Relaxed structures: Ge/ZnS0.1875Se0.75Te0.0625 on GaAs(110)

Each layer is strained to the substrate's lattice, and an alloy is one quasirandom cell.

Bulk ZnS0.1875Se0.75Te0.0625, strained in its (110) plane (3 S, 12 Se, 1 Te and 16 Zn atoms), relaxed in r2SCAN+rVV10:
32
Lattice="7.9917 0 0 0 11.302 0 0 0 7.9254" pbc="T T T"
Zn 3.999 11.2 0.912
S 1.958 4.269 0.995
Se 6.022 4.278 0.992
Zn 3.925 5.584 1.001
Zn 0.059 5.667 1.042
Se 1.957 9.868 0.999
Se 6.037 9.864 0.997
Zn 0 0.055 1.052
Zn 1.855 2.903 2.909
S 0.014 1.438 2.964
Te 3.987 1.438 2.966
Zn 6.143 2.854 2.97
S 0.01 7.049 2.958
Se 3.988 7.056 2.959
Zn 1.936 8.412 2.971
Zn 6.058 8.402 2.964
Zn 0.012 0.063 4.891
Zn 3.989 5.639 4.944
Zn 0.006 5.722 4.897
Se 1.958 9.864 4.945
Se 6.036 9.865 4.946
Se 1.963 4.264 4.951
Se 6.027 4.274 4.953
Zn 3.99 11.213 5.035
Se 0.013 1.426 6.942
Se 3.983 1.438 6.944
Zn 6.012 2.835 6.938
Se 0.009 7.04 6.946
Se 3.985 7.052 6.948
Zn 6.018 8.445 6.94
Zn 1.973 8.464 6.936
Zn 1.977 2.89 6.999

A superlattice of the two layers (64 Ge, 6 S, 24 Se, 2 Te and 32 Zn atoms), relaxed in r2SCAN:
128
Lattice="7.9917 0 0 0 11.302 0 0 0 31.8382" pbc="T T T"
Ge 2.004 4.28 0.94
Ge 5.987 4.279 0.947
Ge 5.985 9.942 0.949
Ge 2.005 9.943 0.953
Ge -0.001 0.027 1.097
Ge 3.996 0.041 1.13
Ge 3.996 5.684 1.103
Ge 7.99 5.665 1.108
Ge 3.995 1.591 3.018
Ge 7.99 1.587 2.994
Ge 1.997 2.999 3.018
Ge 5.992 2.999 3.022
Ge 3.995 7.239 2.999
Ge 7.99 7.232 2.997
Ge 1.994 8.648 3.018
Ge 5.995 8.649 3.017
Ge 3.994 0.148 4.996
Ge 7.991 0.152 4.99
Ge 1.995 4.391 5.023
Ge 5.993 4.391 5.023
Ge 3.994 5.802 4.99
Ge 7.99 5.803 4.992
Ge 1.995 10.039 5.022
Ge 5.994 10.039 5.023
Ge 3.994 1.566 6.988
Ge 7.99 1.567 6.993
Ge 1.996 2.98 7.021
Ge 5.992 2.979 7.016
Ge 3.993 7.215 6.99
Ge 7.991 7.216 6.991
Ge 1.995 8.628 7.015
Ge 5.993 8.627 7.018
Ge 3.994 0.147 8.975
Ge 7.99 0.153 8.992
Ge 1.994 4.391 9.023
Ge 5.994 4.393 9.011
Ge 3.994 5.804 8.989
Ge 7.99 5.807 8.99
Ge 1.994 10.04 9.009
Ge 5.994 10.041 9.012
Ge 3.997 1.562 10.959
Ge 7.988 1.558 10.996
Ge 1.997 2.967 11.021
Ge 5.992 2.974 11.004
Ge 3.996 7.219 10.981
Ge 7.989 7.215 10.989
Ge 1.995 8.629 11.009
Ge 5.993 8.634 11.017
Ge 0.001 0.172 13.01
Ge 3.993 0.191 12.966
Ge 2.004 4.406 13.014
Ge 5.987 4.402 12.996
Ge 3.996 5.824 12.981
Ge 7.991 5.803 12.981
Ge 2.003 10.071 12.993
Ge 5.987 10.062 13.018
Ge 5.996 2.859 14.9
Ge 1.993 8.499 14.868
Ge 6.001 8.471 14.893
Ge 3.992 1.461 15.046
Ge 1.994 2.889 14.952
Ge 0.016 7.092 15.044
Ge 0.003 1.475 15.083
Ge 3.981 7.088 15.064
Zn 4.004 11.155 16.813
Zn 3.913 5.556 16.918
Zn 0.002 0.033 16.993
S 1.96 4.156 16.99
Se 6.027 4.191 16.998
Zn 0.079 5.654 16.959
Se 1.963 9.766 17
Se 6.037 9.76 17.01
Zn 1.857 2.743 18.898
S 0.015 1.293 18.999
Te 3.989 1.284 18.964
Zn 6.143 2.694 18.956
S 0.015 6.901 18.983
Se 3.992 6.905 18.979
Zn 1.939 8.247 18.961
Zn 6.065 8.233 18.962
Se 1.967 4.118 20.928
Se 6.029 4.13 20.927
Zn 0.011 5.571 20.903
Se 1.961 9.724 20.917
Se 6.037 9.724 20.921
Zn 0.014 11.22 20.902
Zn 3.989 5.49 20.951
Zn 3.993 11.072 21.036
Se 0.012 1.289 22.937
Se 3.986 1.292 22.946
Zn 6.008 2.693 22.912
Se 0.009 6.901 22.937
Se 3.987 6.907 22.943
Zn 1.977 8.317 22.905
Zn 6.015 8.301 22.91
Zn 1.982 2.742 22.969
Zn 4.003 11.062 24.844
S 1.959 4.127 24.875
Se 6.019 4.132 24.886
Zn 3.923 5.439 24.916
Zn 0.055 5.516 24.945
Se 1.962 9.725 24.889
Se 6.037 9.721 24.887
Zn 0.002 11.207 24.955
Zn 1.853 2.759 26.776
Zn 6.06 8.243 26.835
Zn 1.933 8.261 26.848
S 0.014 1.295 26.857
Te 3.984 1.293 26.909
Zn 6.142 2.706 26.856
S 0.011 6.901 26.856
Se 3.986 6.908 26.869
Se 1.954 4.123 28.798
Se 6.036 4.131 28.826
Zn 3.99 5.468 28.84
Zn 0.005 5.582 28.799
Se 1.949 9.702 28.816
Se 6.043 9.704 28.798
Zn 0.007 11.196 28.761
Zn 3.993 11.019 28.951
Se -0.001 1.317 30.793
Se 3.996 1.308 30.84
Se 3.997 6.973 30.813
Se 7.991 6.98 30.836
Zn 1.986 2.807 30.888
Zn 6.005 2.806 30.901
Zn 1.986 8.452 30.925
Zn 6.006 8.458 30.914
